Relaxed surfaces of Nb12WO33 (C2)

Miller indices refer to the conventional cell with roughly a = 22.8 Å, b = 3.9 Å, c = 18.2 Å, beta = 123.5°. A slab's termination, or an adsorbate's site, needn't be the most stable one. Unless it was free, the lattice is the bulk crystal's, which may come from another functional.

A (10-1) slab (24 Nb, 66 O and 2 W atoms), relaxed in r2SCAN with the first 56 atoms held:
92
Lattice="7.644 0 0 0 19.514 0 0 0 26.467" pbc="T T F"
O 0.006 3.729 9.426
O 3.828 3.729 9.426
O 0.021 17.012 9.547
O 3.843 17.012 9.547
O 1.937 14.957 9.826
O 5.759 14.957 9.826
O 1.909 8.497 9.904
O 5.731 8.497 9.904
Nb 3.816 7.979 10.092
Nb 7.638 7.979 10.092
Nb 0.039 15.331 10.249
Nb 3.861 15.331 10.249
O 3.806 6.298 10.69
O 7.628 6.298 10.69
O 0 19.502 10.734
O 3.822 19.502 10.734
O 0.023 13.25 10.875
O 3.845 13.25 10.875
O 1.911 11.152 10.985
O 5.733 11.152 10.985
O 1.881 4.476 11.282
O 5.703 4.476 11.282
Nb 3.691 4.306 11.364
Nb 7.513 4.306 11.364
O 0.013 8.781 11.931
O 3.835 8.781 11.931
O 3.787 2.508 11.983
O 7.609 2.508 11.983
W 2.873 12.265 11.983
W 6.695 12.265 11.983
O 0.013 15.749 12.036
O 3.835 15.749 12.036
Nb 3.691 0.71 12.603
Nb 7.513 0.71 12.603
O 1.881 0.54 12.685
O 5.703 0.54 12.685
O 1.911 13.378 12.981
O 5.733 13.378 12.981
O 0.023 11.28 13.092
O 3.845 11.28 13.092
O 0 5.028 13.232
O 3.822 5.028 13.232
O 3.806 18.232 13.277
O 7.628 18.232 13.277
Nb 0.039 9.199 13.718
Nb 3.861 9.199 13.718
Nb 3.816 16.551 13.875
Nb 7.638 16.551 13.875
O 1.937 9.573 14.141
O 5.759 9.573 14.141
O 1.909 16.033 14.062
O 5.731 16.033 14.062
O 0.021 7.518 14.42
O 3.843 7.518 14.42
O 0.006 1.288 14.541
O 3.828 1.288 14.541
O 1.927 6.94 5.883
O 5.749 6.941 5.884
Nb 0.016 6.645 6.471
Nb 3.838 6.646 6.471
O 0.021 4.9 6.753
O 3.845 4.9 6.753
O 1.935 3.017 7.274
O 5.757 3.017 7.275
Nb 0.015 2.981 7.785
Nb 3.836 2.98 7.785
O 0.032 1.151 8.072
O 3.854 1.15 8.073
O 0.012 7.44 8.074
O 3.833 7.44 8.074
O 1.931 18.748 8.57
O 5.754 18.748 8.57
Nb 3.783 18.895 9.047
Nb 7.605 18.894 9.047
Nb 3.783 5.636 14.919
Nb 7.605 5.636 14.919
O 1.932 5.78 15.398
O 5.754 5.78 15.398
O 0.032 3.866 15.895
O 3.854 3.866 15.895
O 0.012 17.09 15.893
O 3.834 17.093 15.891
Nb 0.015 2.035 16.182
Nb 3.837 2.035 16.182
O 1.936 1.999 16.692
O 5.759 1.999 16.692
O 0.023 0.116 17.213
O 3.844 0.118 17.215
Nb 0.017 17.885 17.495
Nb 3.839 17.886 17.495
O 1.928 17.59 18.082
O 5.75 17.59 18.083
